Relaxed structures: Cmcm SrSn(010) on C2/c ZrMo2O8(001)

4 cells of SrSn(010) on 2 of ZrMo2O8(001), with [101] along [1-10]; the film is strained by +2.7% and −3.9% in the plane and +0.5% along its normal. The learned potential PET-MAD placed the film on the substrate, for up to three pairs of terminations. DFT then relaxed up to 6 Å on each side of the interface, with the rest of the substrate held and the rest of the film rigid, and the same atoms of each slab alone.

The interface (24 Mo, 96 O, 16 Sn, 16 Sr and 12 Zr atoms), relaxed in r2SCAN+rVV10:
164
Lattice="6.9537 0 0 -1.9134 12.962 0 0 0 43.2" pbc="T T F"
O 4.475 0.001 6.937
O 0.041 6.482 6.937
O 0.126 1.477 7.106
O 2.646 7.958 7.106
O 1.571 4.081 7.723
O 4.091 10.562 7.723
O 5.857 3.843 7.889
O 4.037 5.753 7.908
O 1.423 10.324 7.889
O -0.397 12.234 7.908
Mo 0.285 2.905 8.205
Zr 1.99 6.142 8.173
Mo 5.728 6.415 8.184
Mo 2.806 9.386 8.205
Zr 4.51 12.623 8.173
Mo 1.294 12.896 8.184
O 2.803 1.538 8.562
O 5.323 8.018 8.562
O 6.605 1.325 9.423
O 0.136 5.941 9.376
O 2.171 7.806 9.423
O 2.657 12.422 9.376
O 0.446 3.368 10.157
O 2.419 5.29 10.195
O 2.966 9.849 10.157
O 4.939 11.771 10.195
O 3.978 3.043 10.792
O -0.456 9.524 10.792
O 5.205 5.462 10.983
O 0.771 11.943 10.983
Mo 6.64 1.821 11.313
Zr 0.355 5.13 11.345
Mo 2.207 8.303 11.313
Zr 2.875 11.611 11.345
Mo 3.69 4.602 11.35
Mo -0.744 11.083 11.35
O 5.271 0.741 11.611
O 0.837 7.222 11.611
O 0.993 0.944 11.912
O 3.513 7.425 11.912
O -0.488 3.333 12.4
O 2.033 9.814 12.4
O 2.004 4.552 12.513
O 4.525 11.033 12.513
O 4.188 4.441 13.288
O -0.245 10.922 13.288
O -0.273 5.66 13.401
O 2.247 12.141 13.401
O 2.688 1.522 13.951
O 5.208 8.003 13.951
O 5.378 1.754 14.222
O 0.945 8.235 14.222
Mo 2.485 4.364 14.429
Mo 5.005 10.845 14.429
Mo 4.015 0.654 14.527
Zr 5.841 3.804 14.478
Mo -0.419 7.135 14.527
Zr 1.407 10.285 14.478
O 0.965 3.492 14.734
O 3.486 9.973 14.734
O 2.156 5.916 15.005
O 4.676 12.397 15.005
O 3.807 3.694 15.555
O -0.627 10.175 15.555
O 5.846 5.575 15.668
O 1.412 12.056 15.668
O 4.014 1.17 16.443
O -0.419 7.651 16.443
O 6.053 3.051 16.556
O 1.619 9.532 16.556
O 0.75 0.829 17.105
O 3.27 7.31 17.105
O 1.941 3.253 17.377
O 4.461 9.734 17.377
Zr 4.019 2.941 17.632
Mo 5.845 6.091 17.583
Zr -0.415 9.422 17.632
Mo 1.411 12.572 17.583
Mo 0.421 2.381 17.681
Mo 2.942 8.862 17.681
O 4.481 4.991 17.888
O 0.048 11.472 17.888
O 0.218 5.223 18.159
O 2.738 11.704 18.159
O 3.179 1.085 18.709
O 5.7 7.566 18.709
O 5.671 2.304 18.822
O 1.238 8.784 18.822
O 0.902 2.193 19.597
O 3.422 8.674 19.597
O 3.394 3.412 19.71
O -1.04 9.893 19.71
O 1.912 5.809 20.253
O 4.447 12.244 20.263
O 4.602 5.999 20.48
O 0.171 12.519 20.49
Mo 6.143 2.155 20.721
Zr 5.065 8.054 20.749
Zr 2.567 1.624 20.778
Mo 3.228 4.916 20.819
Mo 1.744 8.684 20.756
Mo -1.158 11.392 20.794
O 4.648 1.274 21.062
O 5.849 3.699 21.329
O 1.419 10.238 21.319
O 0.238 7.739 21.447
O 0.495 1.438 21.845
O 3.02 7.973 21.922
O 2.478 3.356 21.961
O 5.028 9.843 21.969
O 3.293 5.423 22.688
O 5.2 7.313 22.693
O -1.042 11.86 22.705
O 2.809 0.805 22.847
O 0.618 5.209 23.238
Mo -0.042 6.828 23.404
Zr 0.611 0.667 23.804
Mo 5.271 10.295 23.841
Mo 2.184 4.033 23.853
Zr 3.505 7.138 23.889
O 5.6 1.175 24.053
O 1.476 7.578 24.161
O 0.926 2.848 24.279
Mo 3.799 0.862 24.353
O 3.876 9.246 24.447
O 3.607 2.865 24.512
O -0.342 9.415 24.476
O 5.731 6.514 24.898
O 4.964 11.769 24.915
O 2.149 12.172 24.863
O 2.858 5.4 25.038
O 1.999 0.719 25.242
Sr 4.884 4.38 25.961
Sr 0.254 7.822 26.46
Sr 3.299 10.907 26.506
Sr 1.334 1.358 27.309
Sn 3.757 7.674 27.837
Sn 4.816 1.252 27.884
Sn 0.84 4.587 27.94
Sn -0.159 10.966 27.929
Sn 5.23 9.357 29.734
Sn 6.283 2.904 29.793
Sn 2.264 6.189 29.8
Sn 1.335 12.638 29.765
Sr 5.727 6.145 30.315
Sr 2.862 2.965 30.381
Sr 1.799 9.385 30.356
Sr 4.773 12.588 30.394
Sr 6.233 2.902 33.158
Sr 2.278 6.143 33.158
Sr 5.276 9.383 33.158
Sr 1.321 12.624 33.158
Sn 2.763 2.907 33.883
Sn 5.761 6.147 33.883
Sn 1.806 9.388 33.883
Sn 4.805 12.628 33.883
Sn 1.263 1.282 35.846
Sn 4.262 4.523 35.846
Sn 0.306 7.763 35.846
Sn 3.305 11.004 35.846
Sr 4.735 1.28 36.371
Sr 0.78 4.521 36.371
Sr 3.779 7.761 36.371
Sr -0.177 11.002 36.371

The strained slab of Cmcm SrSn(010) alone (16 Sn and 16 Sr atoms), relaxed in r2SCAN+rVV10:
32
Lattice="6.9537 0 0 -1.9134 12.962 0 0 0 22.4" pbc="T T F"
Sr 1.187 1.27 6.635
Sr 4.185 4.511 6.635
Sr 0.23 7.751 6.635
Sr 3.229 10.992 6.635
Sn 4.668 1.273 7.159
Sn 0.713 4.513 7.159
Sn 3.712 7.754 7.159
Sn -0.243 10.994 7.159
Sn 6.168 2.895 9.121
Sn 2.212 6.136 9.121
Sn 5.211 9.376 9.121
Sn 1.256 12.617 9.121
Sr 2.686 2.891 9.852
Sr 5.684 6.132 9.852
Sr 1.729 9.372 9.852
Sr 4.728 12.613 9.852
Sr 6.16 2.888 12.552
Sr 2.205 6.128 12.552
Sr 5.203 9.369 12.552
Sr 1.248 12.609 12.552
Sn 2.69 2.892 13.277
Sn 5.689 6.132 13.277
Sn 1.733 9.373 13.277
Sn 4.732 12.613 13.277
Sn 1.19 1.268 15.24
Sn 4.189 4.508 15.24
Sn 0.234 7.749 15.24
Sn 3.232 10.989 15.24
Sr 4.663 1.265 15.765
Sr 0.707 4.506 15.765
Sr 3.706 7.746 15.765
Sr -0.249 10.987 15.765
